Relaxed structures from a DFT study of interstitial H at the threading edge (a-type) dislocation in GaN (P63mc)

They can include metastable forms and reference structures, such as a clean host or a free molecule. Learned potentials proposed many of the starting structures, and made any amorphous part.

The defect in the perfect supercell (Ga336HN336, net moment 1 μB), relaxed in r2SCAN:
673
Lattice="17.5099 -19.2996 0 20.6935 19.2996 0 0 0 10.3674" pbc="T T T"
Ga 17.505 -17.466 0.002
Ga 15.902 -14.696 0.002
Ga 19.103 -14.699 0.002
Ga 22.303 -14.696 0.002
Ga 1.593 -0.939 0.002
Ga 3.191 1.834 0.002
N 11.143 -11.948 1.949
N 14.326 -11.947 1.949
N 17.509 -11.947 1.947
N 20.696 -11.946 1.947
N 23.88 -11.947 1.949
N 9.552 -9.191 1.949
N 12.735 -9.191 1.949
N 15.918 -9.19 1.949
N 19.103 -9.19 1.948
N 22.287 -9.19 1.949
N 25.471 -9.19 1.949
N 7.96 -6.435 1.949
N 11.144 -6.434 1.949
N 14.327 -6.434 1.949
N 17.511 -6.433 1.949
N 20.695 -6.433 1.949
N 23.879 -6.433 1.949
N 27.062 -6.434 1.949
N 30.245 -6.434 1.949
N 6.369 -3.678 1.949
N 9.552 -3.677 1.949
N 12.736 -3.677 1.949
N 15.919 -3.677 1.949
N 19.103 -3.677 1.949
N 22.287 -3.677 1.949
N 25.47 -3.677 1.949
N 28.653 -3.677 1.949
N 31.837 -3.678 1.949
N 4.777 -0.922 1.947
N 7.961 -0.92 1.949
N 11.145 -0.92 1.949
N 14.328 -0.92 1.949
N 17.511 -0.92 1.949
N 20.695 -0.92 1.949
N 23.878 -0.92 1.949
N 27.061 -0.92 1.949
N 30.245 -0.92 1.949
N 33.428 -0.921 1.948
N 36.612 -0.923 1.947
N 6.371 1.838 1.947
N 9.554 1.837 1.949
N 12.737 1.837 1.949
N 15.92 1.837 1.949
N 19.103 1.837 1.949
N 22.286 1.837 1.949
N 25.47 1.837 1.949
N 28.653 1.837 1.949
N 31.836 1.837 1.949
N 35.018 1.838 1.947
N 7.963 4.595 1.949
N 11.145 4.594 1.949
N 14.328 4.594 1.949
N 17.511 4.594 1.949
N 20.695 4.594 1.949
N 23.878 4.594 1.949
N 27.061 4.594 1.949
N 30.244 4.594 1.949
N 33.427 4.595 1.949
N 9.553 7.352 1.949
N 12.736 7.351 1.949
N 15.919 7.351 1.949
N 19.103 7.351 1.949
N 22.286 7.351 1.949
N 25.47 7.351 1.949
N 28.653 7.351 1.949
N 11.144 10.108 1.949
N 14.327 10.108 1.949
N 17.511 10.108 1.949
N 20.695 10.108 1.949
N 23.878 10.108 1.949
N 27.062 10.108 1.949
N 15.919 12.865 1.949
N 19.102 12.864 1.949
N 22.286 12.864 1.949
N 25.47 12.864 1.949
N 17.51 15.621 1.949
N 20.694 15.62 1.949
N 23.879 15.62 1.949
N 17.509 -17.464 1.952
N 15.914 -14.702 1.953
N 19.103 -14.703 1.952
N 22.292 -14.702 1.953
N 1.593 -0.927 1.953
N 3.187 1.836 1.952
Ga 14.324 -15.625 2.59
Ga 17.508 -15.623 2.583
Ga 20.698 -15.623 2.583
Ga 12.735 -12.867 2.588
Ga 15.918 -12.864 2.59
Ga 19.103 -12.862 2.585
Ga 22.288 -12.864 2.59
Ga 11.143 -10.11 2.588
Ga 14.327 -10.109 2.588
Ga 17.511 -10.108 2.587
Ga 20.695 -10.108 2.587
Ga 23.879 -10.109 2.588
Ga 27.062 -10.11 2.588
Ga 9.552 -7.353 2.587
Ga 12.735 -7.353 2.588
Ga 15.919 -7.352 2.587
Ga 19.103 -7.352 2.587
Ga 22.287 -7.352 2.587
Ga 25.47 -7.352 2.588
Ga 28.654 -7.353 2.587
Ga 4.777 -4.598 2.588
Ga 7.961 -4.597 2.587
Ga 11.144 -4.596 2.587
Ga 14.328 -4.596 2.587
Ga 17.511 -4.596 2.587
Ga 20.695 -4.595 2.587
Ga 23.878 -4.595 2.587
Ga 27.062 -4.596 2.587
Ga 30.245 -4.596 2.587
Ga 3.187 -1.842 2.59
Ga 6.37 -1.84 2.587
Ga 9.553 -1.839 2.587
Ga 12.736 -1.839 2.587
Ga 15.92 -1.839 2.587
Ga 19.103 -1.839 2.587
Ga 22.286 -1.839 2.587
Ga 25.47 -1.839 2.587
Ga 28.653 -1.839 2.587
Ga 31.836 -1.84 2.587
Ga 35.02 -1.84 2.587
Ga 1.593 0.914 2.583
Ga 4.781 0.915 2.585
Ga 7.962 0.918 2.587
Ga 11.145 0.918 2.587
Ga 14.328 0.918 2.587
Ga 17.511 0.918 2.587
Ga 20.695 0.918 2.587
Ga 23.878 0.918 2.587
Ga 27.061 0.918 2.587
Ga 30.244 0.918 2.587
Ga 33.427 0.918 2.587
Ga 36.608 0.915 2.585
Ga 6.372 3.675 2.59
Ga 9.554 3.675 2.588
Ga 12.737 3.675 2.588
Ga 15.92 3.675 2.588
Ga 19.103 3.675 2.588
Ga 22.286 3.675 2.587
Ga 25.47 3.675 2.588
Ga 28.653 3.675 2.588
Ga 31.836 3.675 2.588
Ga 7.961 6.433 2.588
Ga 11.145 6.432 2.588
Ga 14.328 6.432 2.588
Ga 17.511 6.432 2.588
Ga 20.695 6.432 2.588
Ga 23.878 6.432 2.588
Ga 27.061 6.432 2.588
Ga 30.245 6.432 2.588
Ga 12.736 9.189 2.588
Ga 15.919 9.189 2.588
Ga 19.103 9.189 2.588
Ga 22.286 9.189 2.588
Ga 25.47 9.189 2.588
Ga 28.654 9.189 2.588
Ga 14.327 11.946 2.587
Ga 17.511 11.945 2.588
Ga 20.694 11.945 2.588
Ga 23.878 11.945 2.588
Ga 27.062 11.946 2.588
Ga 15.918 14.703 2.587
Ga 19.102 14.702 2.588
Ga 22.286 14.702 2.588
Ga 20.693 17.458 2.59
N 14.326 -15.625 4.542
N 17.51 -15.624 4.535
N 20.696 -15.624 4.535
N 12.735 -12.867 4.541
N 15.919 -12.866 4.542
N 19.103 -12.86 4.535
N 22.287 -12.866 4.542
N 11.144 -10.11 4.541
N 14.327 -10.11 4.541
N 17.511 -10.108 4.54
N 20.695 -10.108 4.54
N 23.879 -10.11 4.541
N 27.062 -10.11 4.541
N 9.552 -7.354 4.541
N 12.736 -7.353 4.541
N 15.919 -7.352 4.54
N 19.103 -7.352 4.54
N 22.287 -7.352 4.541
N 25.47 -7.353 4.541
N 28.654 -7.353 4.541
N 4.777 -4.597 4.541
N 7.961 -4.597 4.541
N 11.144 -4.596 4.541
N 14.328 -4.596 4.541
N 17.511 -4.595 4.541
N 20.695 -4.595 4.541
N 23.878 -4.595 4.541
N 27.062 -4.596 4.541
N 30.245 -4.597 4.541
N 3.186 -1.84 4.542
N 6.37 -1.841 4.54
N 9.553 -1.84 4.54
N 12.736 -1.839 4.541
N 15.92 -1.839 4.541
N 19.103 -1.839 4.541
N 22.286 -1.839 4.541
N 25.47 -1.839 4.541
N 28.653 -1.839 4.541
N 31.836 -1.84 4.54
N 35.019 -1.841 4.54
N 1.593 0.916 4.535
N 4.783 0.914 4.535
N 7.963 0.917 4.54
N 11.145 0.918 4.541
N 14.328 0.918 4.541
N 17.511 0.918 4.541
N 20.695 0.918 4.541
N 23.878 0.918 4.541
N 27.061 0.918 4.541
N 30.244 0.918 4.541
N 33.427 0.917 4.54
N 36.606 0.914 4.535
N 6.369 3.675 4.542
N 9.553 3.675 4.541
N 12.736 3.675 4.541
N 15.92 3.675 4.541
N 19.103 3.675 4.541
N 22.286 3.675 4.541
N 25.47 3.675 4.541
N 28.653 3.675 4.541
N 31.836 3.675 4.541
N 7.961 6.432 4.541
N 11.144 6.432 4.541
N 14.328 6.432 4.541
N 17.511 6.432 4.541
N 20.695 6.432 4.541
N 23.878 6.432 4.541
N 27.062 6.432 4.541
N 30.245 6.432 4.541
N 12.736 9.189 4.541
N 15.919 9.189 4.541
N 19.103 9.189 4.541
N 22.286 9.189 4.541
N 25.47 9.189 4.541
N 28.654 9.189 4.541
N 14.327 11.946 4.541
N 17.511 11.946 4.541
N 20.695 11.946 4.541
N 23.878 11.946 4.541
N 27.062 11.946 4.541
N 15.918 14.702 4.541
N 19.102 14.703 4.541
N 22.286 14.703 4.541
N 20.694 17.46 4.542
Ga 17.506 -17.465 5.164
Ga 15.92 -14.706 5.18
Ga 19.103 -14.7 5.164
Ga 22.286 -14.706 5.18
Ga 11.143 -11.948 5.179
Ga 14.327 -11.948 5.18
Ga 17.511 -11.946 5.179
Ga 20.695 -11.946 5.179
Ga 23.879 -11.948 5.18
Ga 9.552 -9.192 5.179
Ga 12.735 -9.191 5.179
Ga 15.919 -9.19 5.179
Ga 19.103 -9.19 5.179
Ga 22.287 -9.19 5.179
Ga 25.471 -9.191 5.179
Ga 7.96 -6.435 5.179
Ga 11.144 -6.434 5.179
Ga 14.327 -6.433 5.179
Ga 17.511 -6.433 5.179
Ga 20.695 -6.433 5.179
Ga 23.879 -6.433 5.179
Ga 27.062 -6.434 5.179
Ga 30.245 -6.435 5.179
Ga 6.369 -3.678 5.179
Ga 9.553 -3.678 5.179
Ga 12.736 -3.677 5.179
Ga 15.919 -3.677 5.179
Ga 19.103 -3.677 5.179
Ga 22.287 -3.677 5.179
Ga 25.47 -3.677 5.179
Ga 28.653 -3.677 5.179
Ga 31.837 -3.678 5.179
Ga 1.593 -0.919 5.18
Ga 4.779 -0.922 5.179
Ga 7.961 -0.921 5.179
Ga 11.145 -0.92 5.179
Ga 14.328 -0.92 5.179
Ga 17.511 -0.92 5.179
Ga 20.695 -0.92 5.179
Ga 23.878 -0.92 5.179
Ga 27.061 -0.92 5.179
Ga 30.245 -0.92 5.179
Ga 33.428 -0.921 5.179
Ga 36.611 -0.922 5.179
Ga 3.189 1.834 5.164
Ga 6.371 1.836 5.179
Ga 9.554 1.837 5.179
Ga 12.737 1.837 5.179
Ga 15.92 1.837 5.179
Ga 19.103 1.837 5.179
Ga 22.286 1.837 5.179
Ga 25.47 1.837 5.179
Ga 28.653 1.837 5.179
Ga 31.836 1.837 5.179
Ga 35.018 1.836 5.179
Ga 7.961 4.594 5.18
Ga 11.145 4.594 5.179
Ga 14.328 4.594 5.179
Ga 17.511 4.594 5.179
Ga 20.695 4.594 5.179
Ga 23.878 4.594 5.179
Ga 27.061 4.594 5.179
Ga 30.245 4.594 5.179
Ga 33.428 4.594 5.18
Ga 9.552 7.351 5.18
Ga 12.736 7.351 5.179
Ga 15.919 7.351 5.179
Ga 19.103 7.351 5.179
Ga 22.286 7.351 5.179
Ga 25.47 7.351 5.179
Ga 28.653 7.351 5.179
Ga 11.144 10.108 5.179
Ga 14.327 10.108 5.179
Ga 17.511 10.108 5.179
Ga 20.695 10.108 5.179
Ga 23.878 10.108 5.179
Ga 27.062 10.108 5.179
Ga 15.919 12.865 5.179
Ga 19.103 12.864 5.179
Ga 22.286 12.865 5.18
Ga 25.47 12.865 5.179
Ga 17.51 15.621 5.179
Ga 20.694 15.621 5.18
Ga 23.878 15.621 5.18
N 17.488 -17.476 7.109
N 15.921 -14.707 7.134
N 19.103 -14.679 7.109
N 22.285 -14.706 7.134
N 11.143 -11.948 7.133
N 14.327 -11.948 7.133
N 17.508 -11.942 7.132
N 20.697 -11.942 7.132
N 23.879 -11.948 7.133
N 9.552 -9.192 7.133
N 12.735 -9.191 7.133
N 15.918 -9.189 7.132
N 19.103 -9.189 7.132
N 22.288 -9.189 7.132
N 25.471 -9.191 7.133
N 7.961 -6.435 7.133
N 11.144 -6.434 7.133
N 14.327 -6.433 7.133
N 17.511 -6.433 7.132
N 20.695 -6.433 7.132
N 23.879 -6.433 7.133
N 27.062 -6.434 7.133
N 30.245 -6.435 7.133
N 6.37 -3.68 7.132
N 9.553 -3.678 7.133
N 12.736 -3.677 7.133
N 15.919 -3.677 7.133
N 19.103 -3.676 7.133
N 22.287 -3.676 7.133
N 25.47 -3.677 7.133
N 28.653 -3.677 7.133
N 31.837 -3.678 7.133
N 1.593 -0.918 7.134
N 4.78 -0.925 7.132
N 7.962 -0.921 7.132
N 11.145 -0.92 7.133
N 14.328 -0.92 7.133
N 17.511 -0.92 7.133
N 20.695 -0.92 7.133
N 23.878 -0.92 7.133
N 27.061 -0.92 7.133
N 30.244 -0.92 7.133
N 33.427 -0.921 7.132
N 36.609 -0.926 7.132
N 3.208 1.824 7.109
N 6.375 1.837 7.132
N 9.555 1.837 7.132
N 12.737 1.837 7.133
N 15.92 1.837 7.133
N 19.103 1.837 7.133
N 22.286 1.837 7.133
N 25.47 1.837 7.133
N 28.652 1.837 7.133
N 31.834 1.837 7.132
N 35.014 1.836 7.132
N 7.961 4.595 7.133
N 11.145 4.594 7.133
N 14.328 4.594 7.133
N 17.511 4.594 7.133
N 20.695 4.594 7.133
N 23.878 4.594 7.133
N 27.061 4.594 7.133
N 30.245 4.594 7.133
N 33.428 4.594 7.133
N 9.553 7.352 7.133
N 12.736 7.351 7.133
N 15.919 7.351 7.133
N 19.103 7.351 7.133
N 22.286 7.351 7.133
N 25.47 7.351 7.133
N 28.653 7.351 7.133
N 11.144 10.108 7.133
N 14.327 10.108 7.133
N 17.511 10.108 7.133
N 20.695 10.108 7.133
N 23.878 10.108 7.133
N 27.062 10.108 7.133
N 15.919 12.864 7.133
N 19.103 12.864 7.133
N 22.286 12.864 7.133
N 25.47 12.864 7.133
N 17.51 15.62 7.132
N 20.695 15.622 7.133
N 23.878 15.622 7.133
Ga 14.327 -15.625 7.771
Ga 17.519 -15.629 7.766
Ga 20.687 -15.629 7.766
Ga 12.735 -12.867 7.771
Ga 15.919 -12.867 7.771
Ga 19.103 -12.857 7.767
Ga 22.286 -12.867 7.771
Ga 11.144 -10.11 7.771
Ga 14.327 -10.11 7.771
Ga 17.51 -10.106 7.771
Ga 20.696 -10.106 7.771
Ga 23.879 -10.109 7.771
Ga 27.062 -10.11 7.771
Ga 9.552 -7.354 7.771
Ga 12.736 -7.353 7.771
Ga 15.919 -7.351 7.771
Ga 19.103 -7.351 7.771
Ga 22.287 -7.351 7.771
Ga 25.47 -7.353 7.771
Ga 28.654 -7.353 7.771
Ga 4.777 -4.597 7.771
Ga 7.961 -4.598 7.771
Ga 11.144 -4.596 7.771
Ga 14.328 -4.595 7.771
Ga 17.511 -4.595 7.771
Ga 20.695 -4.595 7.771
Ga 23.878 -4.595 7.771
Ga 27.062 -4.596 7.771
Ga 30.245 -4.597 7.771
Ga 3.185 -1.839 7.771
Ga 6.371 -1.842 7.771
Ga 9.553 -1.84 7.771
Ga 12.736 -1.839 7.771
Ga 15.92 -1.839 7.771
Ga 19.103 -1.839 7.771
Ga 22.286 -1.839 7.771
Ga 25.47 -1.839 7.771
Ga 28.653 -1.839 7.771
Ga 31.836 -1.84 7.771
Ga 35.018 -1.842 7.771
Ga 1.593 0.927 7.766
Ga 4.786 0.913 7.767
Ga 7.965 0.917 7.771
Ga 11.146 0.918 7.771
Ga 14.328 0.918 7.771
Ga 17.512 0.918 7.771
Ga 20.695 0.918 7.771
Ga 23.878 0.918 7.771
Ga 27.061 0.918 7.771
Ga 30.243 0.918 7.771
Ga 33.425 0.917 7.771
Ga 36.603 0.913 7.767
Ga 6.368 3.675 7.771
Ga 9.553 3.675 7.771
Ga 12.736 3.675 7.771
Ga 15.92 3.675 7.771
Ga 19.103 3.675 7.771
Ga 22.286 3.675 7.771
Ga 25.47 3.675 7.771
Ga 28.653 3.675 7.771
Ga 31.836 3.675 7.771
Ga 7.961 6.433 7.771
Ga 11.144 6.432 7.771
Ga 14.328 6.432 7.771
Ga 17.511 6.432 7.771
Ga 20.695 6.432 7.771
Ga 23.878 6.432 7.771
Ga 27.061 6.432 7.771
Ga 30.245 6.432 7.771
Ga 12.736 9.189 7.771
Ga 15.919 9.189 7.771
Ga 19.103 9.189 7.771
Ga 22.286 9.189 7.771
Ga 25.47 9.189 7.771
Ga 28.654 9.189 7.771
Ga 14.327 11.946 7.771
Ga 17.511 11.946 7.771
Ga 20.694 11.946 7.771
Ga 23.878 11.946 7.771
Ga 27.062 11.946 7.771
Ga 15.918 14.702 7.771
Ga 19.102 14.703 7.771
Ga 22.286 14.703 7.771
Ga 20.695 17.461 7.771
H 19.103 -16.543 8.612
N 14.321 -15.624 9.724
N 17.493 -15.614 9.742
N 20.713 -15.614 9.742
N 12.734 -12.867 9.725
N 15.916 -12.862 9.724
N 19.103 -12.865 9.722
N 22.29 -12.862 9.724
N 11.143 -10.11 9.725
N 14.326 -10.108 9.724
N 17.511 -10.108 9.724
N 20.695 -10.108 9.724
N 23.88 -10.108 9.724
N 27.062 -10.11 9.725
N 9.552 -7.353 9.725
N 12.735 -7.352 9.724
N 15.919 -7.352 9.724
N 19.103 -7.352 9.724
N 22.287 -7.352 9.724
N 25.47 -7.352 9.724
N 28.654 -7.353 9.725
N 4.778 -4.599 9.724
N 7.961 -4.597 9.724
N 11.144 -4.596 9.724
N 14.328 -4.596 9.724
N 17.511 -4.595 9.724
N 20.695 -4.595 9.724
N 23.878 -4.595 9.724
N 27.062 -4.596 9.724
N 30.245 -4.596 9.724
N 3.187 -1.845 9.724
N 6.37 -1.841 9.724
N 9.553 -1.84 9.724
N 12.736 -1.839 9.724
N 15.92 -1.839 9.724
N 19.103 -1.839 9.724
N 22.286 -1.839 9.724
N 25.47 -1.839 9.724
N 28.653 -1.839 9.724
N 31.836 -1.84 9.724
N 35.019 -1.841 9.724
N 1.593 0.897 9.742
N 4.779 0.917 9.722
N 7.962 0.917 9.724
N 11.145 0.918 9.724
N 14.328 0.918 9.725
N 17.511 0.918 9.725
N 20.695 0.918 9.725
N 23.878 0.918 9.725
N 27.061 0.918 9.724
N 30.244 0.918 9.724
N 33.427 0.917 9.724
N 36.61 0.917 9.722
N 6.375 3.676 9.724
N 9.555 3.675 9.724
N 12.737 3.675 9.724
N 15.92 3.675 9.725
N 19.103 3.675 9.725
N 22.286 3.675 9.725
N 25.47 3.675 9.725
N 28.652 3.675 9.724
N 31.834 3.675 9.724
N 7.962 6.433 9.725
N 11.145 6.432 9.725
N 14.328 6.432 9.725
N 17.511 6.432 9.725
N 20.695 6.432 9.725
N 23.878 6.432 9.725
N 27.061 6.432 9.725
N 30.245 6.432 9.725
N 12.736 9.189 9.725
N 15.919 9.189 9.725
N 19.103 9.189 9.725
N 22.286 9.189 9.725
N 25.47 9.189 9.725
N 28.654 9.189 9.725
N 14.327 11.946 9.725
N 17.51 11.945 9.725
N 20.694 11.945 9.725
N 23.878 11.945 9.725
N 27.062 11.945 9.725
N 15.918 14.702 9.724
N 19.101 14.701 9.724
N 22.286 14.701 9.725
N 20.692 17.455 9.724
Ga 11.142 -11.948 10.363
Ga 14.324 -11.945 10.363
Ga 17.509 -11.946 10.361
Ga 20.696 -11.946 10.361
Ga 23.881 -11.944 10.363
Ga 9.552 -9.191 10.363
Ga 12.735 -9.19 10.363
Ga 15.919 -9.19 10.363
Ga 19.103 -9.19 10.363
Ga 22.287 -9.19 10.363
Ga 25.471 -9.19 10.363
Ga 7.96 -6.435 10.363
Ga 11.144 -6.434 10.363
Ga 14.327 -6.433 10.363
Ga 17.511 -6.433 10.363
Ga 20.695 -6.433 10.363
Ga 23.879 -6.433 10.363
Ga 27.062 -6.434 10.363
Ga 30.245 -6.434 10.363
Ga 6.369 -3.679 10.363
Ga 9.553 -3.677 10.363
Ga 12.736 -3.677 10.363
Ga 15.919 -3.677 10.363
Ga 19.103 -3.676 10.363
Ga 22.287 -3.677 10.363
Ga 25.47 -3.677 10.363
Ga 28.653 -3.677 10.363
Ga 31.837 -3.678 10.363
Ga 4.778 -0.923 10.362
Ga 7.961 -0.921 10.363
Ga 11.145 -0.92 10.363
Ga 14.328 -0.92 10.363
Ga 17.511 -0.92 10.363
Ga 20.695 -0.92 10.363
Ga 23.878 -0.92 10.363
Ga 27.061 -0.92 10.363
Ga 30.245 -0.92 10.363
Ga 33.428 -0.921 10.363
Ga 36.612 -0.923 10.361
Ga 6.371 1.837 10.362
Ga 9.554 1.837 10.363
Ga 12.737 1.837 10.363
Ga 15.92 1.837 10.363
Ga 19.103 1.837 10.363
Ga 22.286 1.837 10.363
Ga 25.47 1.837 10.363
Ga 28.653 1.837 10.363
Ga 31.835 1.837 10.363
Ga 35.018 1.837 10.361
Ga 7.965 4.595 10.363
Ga 11.146 4.594 10.363
Ga 14.328 4.594 10.363
Ga 17.511 4.594 10.363
Ga 20.695 4.594 10.363
Ga 23.878 4.594 10.363
Ga 27.061 4.594 10.363
Ga 30.244 4.594 10.363
Ga 33.424 4.595 10.363
Ga 9.553 7.352 10.363
Ga 12.736 7.351 10.363
Ga 15.919 7.351 10.363
Ga 19.103 7.351 10.363
Ga 22.286 7.351 10.363
Ga 25.47 7.351 10.363
Ga 28.653 7.351 10.363
Ga 11.144 10.109 10.363
Ga 14.327 10.108 10.363
Ga 17.511 10.107 10.363
Ga 20.694 10.107 10.363
Ga 23.878 10.107 10.363
Ga 27.062 10.108 10.363
Ga 15.919 12.864 10.363
Ga 19.102 12.863 10.363
Ga 22.286 12.864 10.363
Ga 25.471 12.863 10.363
Ga 17.51 15.621 10.363
Ga 20.693 15.618 10.363
Ga 23.88 15.618 10.363
